Relaxed structures from a DFT study of Cl at the coincidence interface of Cu(111) with Si-terminated 3C-SiC(111)

They can include metastable forms and reference structures, such as a clean host or a free molecule. Learned potentials proposed many of the starting structures, and made any amorphous part.

A periodic cell (C36ClCu90Si36), relaxed in r2SCAN with the first 31 atoms held:
163
Lattice="8.8487 2.1895 0 -6.3205 6.5684 0 0 0 24.6907" pbc="T T T"
Si -6.311 6.565 21.035
Si -2.102 2.193 21.056
Si 0.854 2.906 21.062
Si 3.801 3.646 21.059
Si -4.214 4.379 21.062
Si -1.255 5.106 21.078
Si 1.691 5.828 21.056
Si -3.354 7.295 21.056
Si -0.404 8.031 21.062
C 4.23 1.941 21.624
C 2.111 4.128 21.624
C 5.064 4.869 21.624
C 1.278 1.195 21.674
C 7.186 2.686 21.674
C -0.829 3.401 21.689
C -2.945 5.589 21.689
C 0.008 6.327 21.689
C 2.941 7.057 21.674
Cu 1.317 2.078 23.549
Cu -1.25 2.238 23.498
Cu 6.401 2.279 23.549
Cu -0.014 4.308 23.487
Cu -2.566 4.429 23.487
Cu -3.741 6.535 23.498
Cu 1.226 6.544 23.498
Cu -6.311 6.565 23.499
Cu -1.185 6.579 23.487
Cu 3.686 6.581 23.549
Cu 3.895 2.175 23.578
Cu 2.481 4.3 23.578
Cu 5.029 4.463 23.578
Cu 0.018 1.444 0.893
Cu 5.126 1.449 0.892
Cu 2.583 1.45 0.899
Cu -1.252 3.643 0.868
Cu 1.281 3.611 0.897
Cu 3.828 3.637 0.911
Cu 6.347 3.654 0.901
Cu -5.017 5.846 0.893
Cu -2.478 5.847 0.869
Cu 0.044 5.805 0.867
Cu 2.555 5.811 0.905
Cu 5.077 5.856 0.899
Cu 1.314 8.004 0.893
Cu 1.331 0.714 2.948
Cu -2.469 2.903 2.946
Cu 0.049 2.897 2.945
Cu -3.726 5.102 2.945
Cu -1.201 5.089 2.934
Cu -2.452 7.282 2.943
Cu 0.074 7.271 2.941
Cu 2.591 2.897 2.958
Cu 5.125 2.9 2.958
Cu 7.651 2.9 2.95
Cu 1.322 5.082 2.95
Cu 3.855 5.091 2.961
Cu 2.598 7.279 2.952
Cu -1.178 2.166 5.017
Cu 1.34 2.166 4.989
Cu 3.887 2.17 4.998
Cu 6.428 2.168 4.993
Cu -2.436 4.343 4.992
Cu 0.089 4.347 5.011
Cu 2.614 4.347 5.007
Cu 5.146 4.356 5.012
Cu -6.222 6.541 5.003
Cu -3.688 6.545 4.994
Cu -1.159 6.536 4.998
Cu 1.363 6.536 5.005
Cu 3.886 6.541 5.005
Cu 2.613 1.438 7.003
Cu 5.211 1.442 6.993
Cu -4.926 5.808 7.048
Cu -2.399 5.768 7.023
Cu 0.106 1.423 7.059
Cu -1.145 3.616 7.088
Cu 1.385 3.597 7.073
Cu 3.91 3.625 7.077
Cu 6.432 3.623 7.075
Cu 0.134 5.787 7.072
Cu 2.65 5.796 7.051
Cu 5.173 5.809 7.074
Cu 1.388 7.989 7.051
Cu 1.358 0.681 9.103
Cu 0.146 2.841 9.149
Cu 7.708 2.876 9.115
Cu -3.655 5.045 9.122
Cu 1.431 5.035 9.134
Cu 2.716 7.241 9.09
Cu -2.391 2.904 9.164
Cu 2.635 2.905 9.165
Cu 5.247 2.975 9.199
Cu -1.062 5.001 9.186
Cu 3.93 5.055 9.15
Cu 0.27 7.222 9.155
Cl -2.191 7.439 9.188
Cu -6.165 6.498 11.119
Cu -1.149 2.105 11.213
Cu 1.388 2.142 11.24
Cu 1.519 6.437 11.171
Cu 4.035 6.532 11.176
Cu -3.644 6.56 11.244
Cu 6.518 2.07 11.264
Cu 0.19 4.275 11.273
Cu 2.755 4.301 11.296
Cu -2.342 4.355 11.272
Cu 5.246 4.311 11.351
Cu -0.996 6.456 11.419
Cu 3.98 2.123 11.623
Si 8.827 2.19 13.441
Si 0.819 2.948 13.447
Si 6.73 4.374 13.448
Si 2.921 0.745 13.481
Si 3.782 3.671 13.507
Si -4.212 4.386 13.456
Si -1.29 5.11 13.464
Si 1.682 5.845 13.451
Si -0.46 8.011 13.481
C 1.233 1.233 14.106
C 4.191 1.956 14.148
C 7.139 2.667 14.104
C -0.865 3.41 14.12
C 2.09 4.148 14.127
C 5.054 4.876 14.129
C -2.966 5.609 14.128
C -0.013 6.316 14.123
C 2.944 7.061 14.111
Si 1.249 1.225 16.003
Si 4.201 1.952 16.036
Si 7.15 2.672 16.004
Si -0.855 3.409 16.015
Si 2.099 4.142 16.022
Si 5.053 4.869 16.024
Si -2.961 5.602 16.019
Si -0.009 6.323 16.018
Si 2.945 7.058 16.002
C -0.436 1.703 16.629
C 2.514 2.435 16.642
C 5.473 3.165 16.643
C -2.536 3.9 16.647
C 0.411 4.621 16.645
C 3.365 5.357 16.639
C -4.646 6.09 16.632
C -1.692 6.814 16.647
C 1.258 7.541 16.63
Si -0.425 1.703 18.524
Si 2.526 2.431 18.536
Si 5.479 3.164 18.537
Si -2.531 3.896 18.542
Si 0.419 4.619 18.541
Si 3.369 5.353 18.534
Si -4.637 6.084 18.524
Si -1.683 6.812 18.542
Si 1.263 7.54 18.524
C 8.848 2.189 19.144
C 3.792 3.649 19.147
C -2.101 2.192 19.155
C 0.838 2.911 19.157
C -4.219 4.385 19.156
C -1.264 5.109 19.173
C 1.681 5.841 19.153
C -3.372 7.292 19.154
C -0.413 8.029 19.157

A periodic cell (C36ClCu90Si36), relaxed in r2SCAN with the first 31 atoms held:
163
Lattice="8.8487 2.1895 0 -6.3205 6.5684 0 0 0 24.6907" pbc="T T T"
Si -6.311 6.565 21.035
Si -2.102 2.193 21.056
Si 0.854 2.906 21.062
Si 3.801 3.646 21.059
Si -4.214 4.379 21.062
Si -1.255 5.106 21.078
Si 1.691 5.828 21.056
Si -3.354 7.295 21.056
Si -0.404 8.031 21.062
C 4.23 1.941 21.624
C 2.111 4.128 21.624
C 5.064 4.869 21.624
C 1.278 1.195 21.674
C 7.186 2.686 21.674
C -0.829 3.401 21.689
C -2.945 5.589 21.689
C 0.008 6.327 21.689
C 2.941 7.057 21.674
Cu 1.317 2.078 23.549
Cu -1.25 2.238 23.498
Cu 6.401 2.279 23.549
Cu -0.014 4.308 23.487
Cu -2.566 4.429 23.487
Cu -3.741 6.535 23.498
Cu 1.226 6.544 23.498
Cu -6.311 6.565 23.499
Cu -1.185 6.579 23.487
Cu 3.686 6.581 23.549
Cu 3.895 2.175 23.578
Cu 2.481 4.3 23.578
Cu 5.029 4.463 23.578
Cu -0.018 1.445 0.892
Cu 2.548 1.451 0.902
Cu 5.09 1.451 0.899
Cu -1.288 3.645 0.87
Cu 1.247 3.61 0.895
Cu 3.792 3.641 0.915
Cu 6.309 3.659 0.902
Cu -5.052 5.849 0.891
Cu -2.512 5.849 0.872
Cu 0.009 5.806 0.868
Cu 2.519 5.812 0.9
Cu 5.042 5.861 0.894
Cu 1.276 8.007 0.894
Cu 1.258 0.719 2.95
Cu -2.542 2.912 2.949
Cu -0.02 2.897 2.946
Cu 7.574 2.901 2.947
Cu -3.799 5.109 2.946
Cu -1.268 5.093 2.939
Cu 1.255 5.081 2.947
Cu 0.001 7.271 2.944
Cu 2.525 7.279 2.943
Cu 2.522 2.899 2.961
Cu 5.055 2.905 2.963
Cu 3.788 5.102 2.956
Cu -2.524 7.285 2.952
Cu -1.292 2.161 4.998
Cu 1.252 2.166 5.003
Cu 3.788 2.167 5.017
Cu 6.307 2.157 5.002
Cu -2.553 4.371 4.992
Cu -0.012 4.352 5.004
Cu 2.529 4.356 4.994
Cu 5.035 4.362 5.013
Cu -1.272 6.545 5.013
Cu 1.252 6.535 4.998
Cu -3.797 6.556 5.01
Cu 3.777 6.55 5.011
Cu 2.517 8.723 4.979
Cu -0.017 1.397 7
Cu -1.319 3.634 7
Cu 1.283 3.622 7.031
Cu 1.249 7.991 7.035
Cu 2.517 1.441 7.08
Cu 5.046 1.429 7.076
Cu 3.77 3.616 7.094
Cu 6.276 3.614 7.056
Cu -5.073 5.814 7.051
Cu -2.547 5.817 7.079
Cu -0.014 5.798 7.07
Cu 2.504 5.8 7.061
Cu 5.019 5.817 7.075
Cu 1.273 0.664 9.099
Cu 7.515 2.794 9.088
Cu -3.823 5.082 9.145
Cu 1.272 5.083 9.141
Cu -0.014 7.231 9.126
Cu 2.52 7.263 9.1
Cu -2.713 2.882 9.165
Cu 2.555 2.874 9.188
Cu 5.036 2.874 9.168
Cu 3.722 5.067 9.166
Cu -1.339 5.161 9.171
Cu -2.543 7.293 9.156
Cl -0.314 2.936 9.273
Cu 2.513 8.691 11.125
Cu 6.299 2.057 11.194
Cu 1.312 6.475 11.181
Cu 3.83 6.532 11.216
Cu -3.81 6.581 11.19
Cu -1.374 2.077 11.276
Cu 1.238 2.137 11.31
Cu 5.017 4.304 11.338
Cu -2.572 4.368 11.317
Cu -1.261 6.501 11.274
Cu 3.776 2.131 11.35
Cu -0.023 4.346 11.428
Cu 2.516 4.324 11.355
Si 0.016 0.011 13.452
Si 2.959 0.736 13.45
Si -2.086 2.185 13.491
Si 0.842 2.952 13.48
Si 3.811 3.646 13.471
Si -4.179 4.38 13.453
Si -1.246 5.108 13.463
Si 1.717 5.85 13.452
Si -0.416 8.011 13.452
C 1.276 1.233 14.109
C 4.227 1.942 14.121
C 7.174 2.665 14.114
C 2.128 4.147 14.122
C 5.076 4.865 14.122
C -2.929 5.603 14.118
C 0.023 6.32 14.12
C 2.98 7.065 14.108
C -0.838 3.412 14.15
Si 1.278 1.223 16.006
Si 4.227 1.945 16.017
Si 7.177 2.67 16.009
Si -0.831 3.409 16.031
Si 2.126 4.141 16.02
Si 5.073 4.864 16.022
Si -2.933 5.598 16.014
Si 0.019 6.323 16.014
Si 2.971 7.058 16.003
C -0.409 1.7 16.635
C 2.542 2.434 16.638
C 5.494 3.16 16.639
C -2.517 3.896 16.649
C 0.438 4.622 16.647
C 3.388 5.357 16.638
C -4.619 6.088 16.63
C -1.667 6.811 16.642
C 1.284 7.539 16.632
Si -0.409 1.701 18.526
Si 2.541 2.431 18.534
Si 5.491 3.162 18.535
Si -2.519 3.895 18.543
Si 0.434 4.619 18.542
Si 3.383 5.353 18.535
Si -4.621 6.083 18.524
Si -1.669 6.811 18.539
Si 1.278 7.539 18.525
C 3.805 3.649 19.147
C -6.308 6.567 19.145
C -2.09 2.19 19.154
C 0.853 2.91 19.157
C -4.207 4.385 19.157
C -1.252 5.108 19.172
C 1.694 5.841 19.155
C -3.359 7.292 19.153
C -0.401 8.028 19.156

A periodic cell (C36ClCu90Si36), relaxed in r2SCAN with the first 31 atoms held:
163
Lattice="8.8487 2.1895 0 -6.3205 6.5684 0 0 0 24.6907" pbc="T T T"
Si -6.311 6.565 21.035
Si -2.102 2.193 21.056
Si 0.854 2.906 21.062
Si 3.801 3.646 21.059
Si -4.214 4.379 21.062
Si -1.255 5.106 21.078
Si 1.691 5.828 21.056
Si -3.354 7.295 21.056
Si -0.404 8.031 21.062
C 4.23 1.941 21.624
C 2.111 4.128 21.624
C 5.064 4.869 21.624
C 1.278 1.195 21.674
C 7.186 2.686 21.674
C -0.829 3.401 21.689
C -2.945 5.589 21.689
C 0.008 6.327 21.689
C 2.941 7.057 21.674
Cu 1.317 2.078 23.549
Cu -1.25 2.238 23.498
Cu 6.401 2.279 23.549
Cu -0.014 4.308 23.487
Cu -2.566 4.429 23.487
Cu -3.741 6.535 23.498
Cu 1.226 6.544 23.498
Cu -6.311 6.565 23.499
Cu -1.185 6.579 23.487
Cu 3.686 6.581 23.549
Cu 3.895 2.175 23.578
Cu 2.481 4.3 23.578
Cu 5.029 4.463 23.578
Cu 0.01 1.464 0.895
Cu 2.574 1.471 0.903
Cu 5.118 1.471 0.899
Cu 1.274 3.631 0.898
Cu -1.26 3.663 0.871
Cu 3.821 3.658 0.915
Cu 6.339 3.675 0.906
Cu 0.037 5.826 0.87
Cu 2.548 5.83 0.903
Cu -5.023 5.867 0.894
Cu -2.485 5.868 0.87
Cu 5.07 5.878 0.894
Cu 1.306 8.025 0.894
Cu 0.037 2.936 2.948
Cu -3.737 5.142 2.946
Cu -1.213 5.132 2.936
Cu 1.312 5.12 2.95
Cu -2.467 7.323 2.95
Cu 0.062 7.313 2.947
Cu 2.583 7.32 2.949
Cu 1.314 0.755 2.952
Cu -2.484 2.95 2.953
Cu 2.578 2.936 2.963
Cu 5.112 2.941 2.97
Cu 7.633 2.939 2.957
Cu 3.844 5.134 2.961
Cu 0.071 0.027 5.003
Cu -1.205 2.222 5.01
Cu 1.329 2.217 5.004
Cu 3.866 2.221 5.016
Cu 6.395 2.217 5.017
Cu -2.454 4.418 5.008
Cu 0.066 4.405 5.004
Cu 2.6 4.402 5.006
Cu 5.125 4.414 5.019
Cu -3.716 6.606 5
Cu -1.185 6.603 5.005
Cu 1.34 6.59 5
Cu 3.868 6.602 5.001
Cu 0.083 1.484 7.04
Cu 2.641 5.876 7.042
Cu 2.625 1.507 7.064
Cu 5.155 1.508 7.082
Cu -1.178 3.69 7.074
Cu 1.36 3.676 7.059
Cu 3.887 3.691 7.087
Cu 6.403 3.693 7.08
Cu -4.955 5.882 7.05
Cu -2.436 5.899 7.058
Cu 0.094 5.877 7.06
Cu 5.156 5.889 7.073
Cu 1.36 8.057 7.055
Cu 1.436 5.168 9.038
Cu 1.386 0.781 9.101
Cu 0.099 2.902 9.066
Cu 2.657 2.958 9.149
Cu 7.682 2.952 9.105
Cu -3.673 5.181 9.128
Cu -1.199 5.185 9.088
Cu 3.929 5.166 9.138
Cu -2.401 7.372 9.144
Cu 0.123 7.353 9.128
Cu 2.662 7.351 9.097
Cu -2.43 2.979 9.159
Cu 5.166 2.98 9.165
Cu 0.139 0.063 11.147
Cl 0.289 4.536 11.091
Cu -1.169 2.159 11.206
Cu 1.373 2.211 11.238
Cu 6.426 2.182 11.217
Cu -3.659 6.676 11.202
Cu 1.491 6.668 11.213
Cu 3.963 6.677 11.207
Cu 3.894 2.287 11.325
Cu 5.253 4.442 11.335
Cu -2.445 4.486 11.29
Cu 2.823 4.494 11.287
Cu -1.201 6.678 11.296
Si 3.791 3.642 13.448
Si 6.734 4.354 13.431
Si -0.443 8.002 13.433
Si 0.839 2.851 13.498
Si -4.206 4.383 13.474
Si -1.344 5.118 13.476
Si 1.722 5.867 13.483
Si -3.4 7.284 13.479
Si 2.53 8.738 13.471
C 4.201 1.935 14.108
C 7.15 2.651 14.099
C -0.852 3.402 14.071
C 2.09 4.126 14.076
C 5.056 4.855 14.109
C -0.008 6.296 14.077
C 1.253 1.182 14.172
C -2.982 5.6 14.18
C 2.965 7.054 14.158
Si 1.259 1.198 16.039
Si 4.208 1.938 16.01
Si 7.154 2.66 15.997
Si -0.85 3.396 15.992
Si 2.102 4.126 16
Si 5.056 4.853 16.01
Si -2.963 5.591 16.044
Si -0.005 6.31 15.995
Si 2.955 7.049 16.03
C -0.434 1.694 16.628
C 2.525 2.426 16.636
C 5.476 3.151 16.633
C -2.53 3.881 16.639
C 0.416 4.609 16.623
C 3.369 5.338 16.633
C -1.683 6.805 16.64
C 1.258 7.528 16.627
C -4.641 6.073 16.673
Si -0.425 1.697 18.523
Si 2.532 2.426 18.533
Si 5.48 3.156 18.531
Si -2.527 3.885 18.538
Si 0.421 4.611 18.53
Si 3.372 5.341 18.532
Si -4.634 6.074 18.544
Si -1.677 6.807 18.538
Si 1.262 7.533 18.522
C 3.796 3.641 19.148
C 1.683 5.834 19.148
C 2.526 8.752 19.147
C -2.101 2.184 19.154
C 0.842 2.906 19.151
C -1.26 5.102 19.166
C 4.633 6.563 19.158
C -3.367 7.288 19.156
C -0.411 8.024 19.157

A periodic cell (C36ClCu91Si36), relaxed in r2SCAN with the first 31 atoms held:
164
Lattice="8.8487 2.1895 0 -6.3205 6.5684 0 0 0 24.6907" pbc="T T T"
Si -6.311 6.565 21.035
Si -2.102 2.193 21.056
Si 0.854 2.906 21.062
Si 3.801 3.646 21.059
Si -4.214 4.379 21.062
Si -1.255 5.106 21.078
Si 1.691 5.828 21.056
Si -3.354 7.295 21.056
Si -0.404 8.031 21.062
C 4.23 1.941 21.624
C 2.111 4.128 21.624
C 5.064 4.869 21.624
C 1.278 1.195 21.674
C 7.186 2.686 21.674
C -0.829 3.401 21.689
C -2.945 5.589 21.689
C 0.008 6.327 21.689
C 2.941 7.057 21.674
Cu 1.317 2.078 23.549
Cu -1.25 2.238 23.498
Cu 6.401 2.279 23.549
Cu -0.014 4.308 23.487
Cu -2.566 4.429 23.487
Cu -3.741 6.535 23.498
Cu 1.226 6.544 23.498
Cu -6.311 6.565 23.499
Cu -1.185 6.579 23.487
Cu 3.686 6.581 23.549
Cu 3.895 2.175 23.578
Cu 2.481 4.3 23.578
Cu 5.029 4.463 23.578
Cu 0.007 1.441 0.879
Cu 2.577 1.446 0.885
Cu 5.121 1.449 0.884
Cu -1.259 3.644 0.853
Cu 1.273 3.605 0.881
Cu 3.823 3.636 0.895
Cu 6.339 3.655 0.891
Cu -5.025 5.844 0.876
Cu -2.483 5.848 0.853
Cu 0.039 5.805 0.856
Cu 2.549 5.809 0.886
Cu 5.071 5.858 0.877
Cu 1.306 8.003 0.881
Cu 1.313 0.709 2.917
Cu -2.478 2.915 2.916
Cu 0.035 2.894 2.913
Cu 2.582 2.89 2.924
Cu 5.117 2.899 2.94
Cu 7.63 2.894 2.933
Cu -3.737 5.101 2.91
Cu -1.212 5.098 2.907
Cu 1.315 5.079 2.914
Cu 3.849 5.089 2.919
Cu -2.462 7.279 2.919
Cu 0.062 7.273 2.929
Cu 2.584 7.277 2.921
Cu 1.326 2.152 4.941
Cu 2.61 4.337 4.942
Cu 0.064 4.351 4.945
Cu -3.715 6.538 4.946
Cu 3.872 6.528 4.944
Cu -1.207 2.162 4.966
Cu 3.878 2.152 4.965
Cu 6.392 2.154 5.001
Cu -2.452 4.369 4.964
Cu 5.145 4.361 4.956
Cu -6.253 6.527 4.96
Cu -1.185 6.548 4.985
Cu 1.342 6.526 4.963
Cu 1.346 3.612 6.949
Cu 0.068 1.411 6.971
Cu 2.625 1.417 6.964
Cu -1.18 3.621 7
Cu 3.937 3.621 6.968
Cu -4.955 5.769 6.96
Cu -2.44 5.829 7.035
Cu 0.099 5.796 7.009
Cu 2.643 5.777 6.982
Cu 5.172 5.815 7.013
Cu 1.361 7.962 7.021
Cu 5.151 1.422 7.095
Cu 6.406 3.603 7.051
Cu 1.346 0.636 8.916
Cu 2.676 2.933 8.881
Cu 0.109 2.866 8.994
Cu -1.18 5.086 9.037
Cu 1.43 5.052 9.018
Cu 3.957 5.059 9.04
Cu 2.683 7.223 9.032
Cu 7.704 2.825 9.056
Cu -2.408 2.868 9.083
Cu -3.66 5.073 9.096
Cu 0.138 7.196 9.107
Cu 5.179 2.85 9.197
Cu -2.453 7.281 9.158
Cu 2.306 1.675 10.796
Cu 0.107 4.694 11.026
Cu -1.27 1.959 11.113
Cu 2.892 4.229 11.114
Cu 1.643 6.443 11.143
Cu 4.063 6.419 11.127
Cu -6.027 6.458 11.088
Cu 6.673 1.956 11.21
Cu -2.238 4.214 11.22
Cu -1.131 6.582 11.225
Cu 5.283 4.325 11.3
Cu -3.521 6.167 11.432
Cu 4.345 2.167 11.675
Cl 0.721 2.768 11.729
Si -4.216 4.405 13.448
Si 6.728 4.382 13.446
Si -1.279 5.128 13.432
Si 1.675 5.858 13.436
Si 2.501 8.738 13.436
Si 2.936 0.743 13.502
Si 3.801 3.68 13.482
Si -0.428 8.021 13.474
Si 0.824 2.917 13.843
C 4.203 1.96 14.143
C 7.15 2.682 14.12
C 2.108 4.157 14.142
C 5.055 4.893 14.129
C -2.951 5.605 14.144
C -0.007 6.323 14.122
C 2.946 7.054 14.125
C 1.247 1.192 14.173
C -0.879 3.426 14.166
Si 4.212 1.953 16.036
Si 7.155 2.678 16.01
Si 5.055 4.875 16.024
Si -2.952 5.602 16.032
Si -0.004 6.328 16.014
Si 2.945 7.056 16.01
Si 1.259 1.194 16.062
Si -0.872 3.418 16.059
Si 2.115 4.153 16.056
C -0.431 1.705 16.648
C 5.476 3.17 16.644
C -1.685 6.817 16.65
C 1.261 7.544 16.634
C 2.523 2.433 16.652
C -2.543 3.903 16.668
C 0.416 4.626 16.655
C 3.373 5.362 16.654
C -4.638 6.071 16.658
Si -0.423 1.703 18.538
Si 2.531 2.431 18.547
Si 5.481 3.166 18.539
Si 3.372 5.354 18.546
Si -4.633 6.077 18.542
Si -1.679 6.814 18.546
Si 1.264 7.542 18.526
Si -2.532 3.897 18.557
Si 0.422 4.622 18.55
C -6.319 6.567 19.148
C 5.909 1.462 19.157
C -2.101 2.192 19.159
C 0.842 2.913 19.159
C 3.795 3.649 19.15
C -4.217 4.383 19.167
C -1.262 5.11 19.175
C 1.683 5.844 19.156
C -3.369 7.291 19.157

A slab (C36ClCu91Si36, net moment 5.5 μB), relaxed in r2SCAN with the first 31 atoms held:
164
Lattice="8.8487 2.1895 0 -6.3205 6.5684 0 0 0 35.41" pbc="T T F"
Si -2.102 2.193 14.074
Si 0.854 2.906 14.081
Si 3.801 3.646 14.077
Si -4.214 4.379 14.081
Si -1.255 5.105 14.096
Si 1.691 5.828 14.074
Si -6.311 6.565 14.053
Si -3.354 7.295 14.074
Si -0.404 8.031 14.081
C 4.23 1.941 14.643
C 2.111 4.127 14.643
C 5.064 4.869 14.643
C 1.278 1.195 14.693
C 7.186 2.686 14.693
C -0.829 3.401 14.708
C -2.944 5.589 14.708
C 0.008 6.327 14.708
C 2.941 7.057 14.693
Cu -1.25 2.238 16.516
Cu -0.014 4.308 16.505
Cu -2.566 4.429 16.505
Cu -3.741 6.535 16.516
Cu 1.226 6.544 16.516
Cu -6.311 6.565 16.517
Cu -1.185 6.579 16.505
Cu 1.317 2.078 16.568
Cu 3.895 2.175 16.596
Cu 6.401 2.278 16.568
Cu 2.481 4.3 16.596
Cu 5.029 4.463 16.596
Cu 3.686 6.581 16.568
Cl -6.312 6.563 4.418
Si -2.1 2.189 6.509
Si 0.853 2.92 6.509
Si 3.801 3.646 6.496
Si -4.202 4.372 6.509
Si -1.255 5.105 6.491
Si 1.695 5.831 6.51
Si -6.311 6.564 6.495
Si -3.359 7.296 6.511
Si -0.415 8.024 6.512
C 1.265 1.205 7.104
C 4.223 1.945 7.12
C 7.183 2.67 7.105
C -0.834 3.403 7.112
C 2.118 4.131 7.121
C 5.064 4.861 7.121
C -2.939 5.592 7.111
C 0.009 6.32 7.111
C 2.956 7.062 7.105
Si 1.273 1.213 9.015
Si 4.224 1.943 9.026
Si 7.173 2.672 9.016
Si -0.834 3.403 9.023
Si 2.116 4.131 9.026
Si 5.065 4.862 9.026
Si -2.94 5.592 9.023
Si 0.01 6.321 9.023
Si 2.959 7.052 9.015
C -0.412 1.699 9.637
C 2.535 2.426 9.64
C 5.491 3.159 9.641
C -2.519 3.891 9.646
C 0.429 4.618 9.646
C 3.378 5.352 9.641
C -4.626 6.079 9.636
C -1.675 6.807 9.645
C 1.274 7.538 9.637
Si -0.412 1.7 11.538
Si 2.538 2.427 11.546
Si 5.488 3.161 11.546
Si 3.378 5.349 11.546
Si -4.625 6.078 11.538
Si 1.272 7.538 11.538
Si -2.521 3.892 11.553
Si 0.429 4.616 11.553
Si -1.673 6.808 11.553
C -2.092 2.188 12.163
C 0.85 2.909 12.166
C 3.801 3.646 12.155
C -4.209 4.381 12.166
C -1.255 5.105 12.181
C 1.69 5.839 12.163
C -6.311 6.565 12.154
C -3.363 7.289 12.163
C -0.405 8.026 12.166
Cu -0.008 1.45 18.612
Cu 2.555 1.457 18.62
Cu 5.098 1.454 18.613
Cu -1.278 3.649 18.587
Cu 1.256 3.617 18.613
Cu 3.802 3.644 18.629
Cu 6.32 3.659 18.621
Cu 0.018 5.812 18.586
Cu 2.53 5.817 18.621
Cu -5.043 5.852 18.612
Cu -2.505 5.853 18.586
Cu 5.051 5.863 18.614
Cu 1.287 8.011 18.612
Cu 1.27 0.724 20.68
Cu -2.525 2.917 20.675
Cu -0.004 2.907 20.672
Cu 2.532 2.909 20.686
Cu 5.067 2.909 20.688
Cu 7.591 2.908 20.681
Cu -3.783 5.112 20.673
Cu -1.258 5.101 20.66
Cu 1.268 5.093 20.674
Cu 3.8 5.103 20.688
Cu -2.513 7.291 20.674
Cu 0.016 7.282 20.672
Cu 2.539 7.289 20.681
Cu -1.265 2.177 22.739
Cu 1.262 2.177 22.741
Cu 3.796 2.177 22.74
Cu 6.326 2.173 22.741
Cu -2.525 4.37 22.735
Cu -0.001 4.365 22.735
Cu 2.53 4.367 22.74
Cu 5.061 4.367 22.74
Cu -3.787 6.559 22.739
Cu -1.258 6.555 22.735
Cu 1.268 6.552 22.739
Cu 3.798 6.559 22.741
Cu 2.532 8.744 22.744
Cu -0.003 1.448 24.804
Cu 2.527 1.449 24.803
Cu 5.056 1.447 24.805
Cu -1.266 3.638 24.803
Cu 1.263 3.638 24.804
Cu 3.791 3.637 24.803
Cu 6.319 3.636 24.804
Cu -5.055 5.828 24.805
Cu -2.527 5.828 24.803
Cu 0 5.826 24.804
Cu 2.528 5.827 24.805
Cu 5.056 5.827 24.804
Cu 1.264 8.014 24.806
Cu 1.258 0.713 26.86
Cu -2.533 2.901 26.861
Cu -0.006 2.902 26.86
Cu 2.524 2.901 26.861
Cu 5.051 2.9 26.862
Cu 7.578 2.9 26.861
Cu -3.795 5.091 26.86
Cu -1.268 5.089 26.861
Cu 1.261 5.09 26.862
Cu 3.789 5.09 26.862
Cu -2.533 7.279 26.861
Cu -0.005 7.278 26.862
Cu 2.526 7.28 26.861
Cu -1.269 2.169 28.902
Cu 1.259 2.171 28.902
Cu 3.787 2.169 28.903
Cu 6.315 2.168 28.904
Cu -2.532 4.358 28.903
Cu -0.004 4.359 28.904
Cu 2.525 4.359 28.904
Cu 5.052 4.358 28.904
Cu -3.798 6.549 28.901
Cu -1.269 6.548 28.904
Cu 1.26 6.549 28.904
Cu 3.789 6.548 28.903
Cu 2.523 8.738 28.902
